Relaxed structures: BiCo2F9

In BiCo2F9, every Co atom was replaced by V, Mn, Fe or Ni. Each began in the structure of BiCo2F9, and the atoms and the lattice relaxed within its symmetry.

BiCo2F9 (P321), spin-polarized, relaxed in PBEsol (VASP):
{"group": "P321", "cell": {"a": 5.144, "c": 7.234}, "sites": [["Bi", "1a", 0, 0, 0], ["Co", "2d", "1/3", "2/3", 0.3557], ["F", "3f", 0, 0.6104, 0.5], ["F", "6g", 0.0469, 0.3613, 0.1943]]}

BiV2F9 (P321), spin-polarized, relaxed in PBEsol (VASP):
{"group": "P321", "cell": {"a": 5.248, "c": 7.33}, "sites": [["Bi", "1a", 0, 0, 0], ["F", "3f", 0, 0.5995, 0.5], ["F", "6g", 0.0576, 0.359, 0.1947], ["V", "2d", "1/3", "2/3", 0.3542]]}

BiMn2F9 (P-3m1), spin-polarized, unstable to distortion according to a learned potential, relaxed in PBEsol (VASP):
{"group": "P-3m1", "cell": {"a": 5.68, "c": 7.116}, "sites": [["Bi", "1a", 0, 0, 0], ["F", "3f", 0, 0.5, 0.5], ["F", "6i", 0.1778, 0.3556, 0.1944], ["Mn", "2d", "1/3", "2/3", 0.3562]]}

BiFe2F9 (P321), spin-polarized, not the ground state, relaxed in PBEsol (VASP):
{"group": "P321", "cell": {"a": 5.233, "c": 7.323}, "sites": [["Bi", "1a", 0, 0, 0], ["F", "3f", 0, 0.6113, 0.5], ["F", "6g", 0.0508, 0.359, 0.1933], ["Fe", "2d", "1/3", "2/3", 0.352]]}

BiNi2F9 (P321), spin-polarized, unstable to distortion according to a learned potential, relaxed in PBEsol (VASP):
{"group": "P321", "cell": {"a": 5.025, "c": 7.106}, "sites": [["Bi", "1a", 0, 0, 0], ["F", "3f", 0, 0.6278, 0.5], ["F", "6g", 0.046, 0.3632, 0.1987], ["Ni", "2d", "1/3", "2/3", 0.3591]]}

BiFe2F9 (P321), held on the lattice of BiCo2F9, spin-polarized, relaxed in r2SCAN (VASP):
{"group": "P321", "cell": {"a": 5.027, "c": 7.295}, "sites": [["Bi", "1a", 0, 0, 0], ["F", "3f", 0, 0.6405, 0.5], ["F", "6g", 0.0248, 0.364, 0.193], ["Fe", "2d", "1/3", "2/3", 0.3526]]}

BiFe2F9 (P321), held on the lattice of BiCo2F9, spin-polarized, relaxed in PBEsol (VASP):
{"group": "P321", "cell": {"a": 5.144, "c": 7.235}, "sites": [["Bi", "1a", 0, 0, 0], ["F", "3f", 0, 0.628, 0.5], ["F", "6g", 0.0364, 0.3616, 0.1926], ["Fe", "2d", "1/3", "2/3", 0.3522]]}
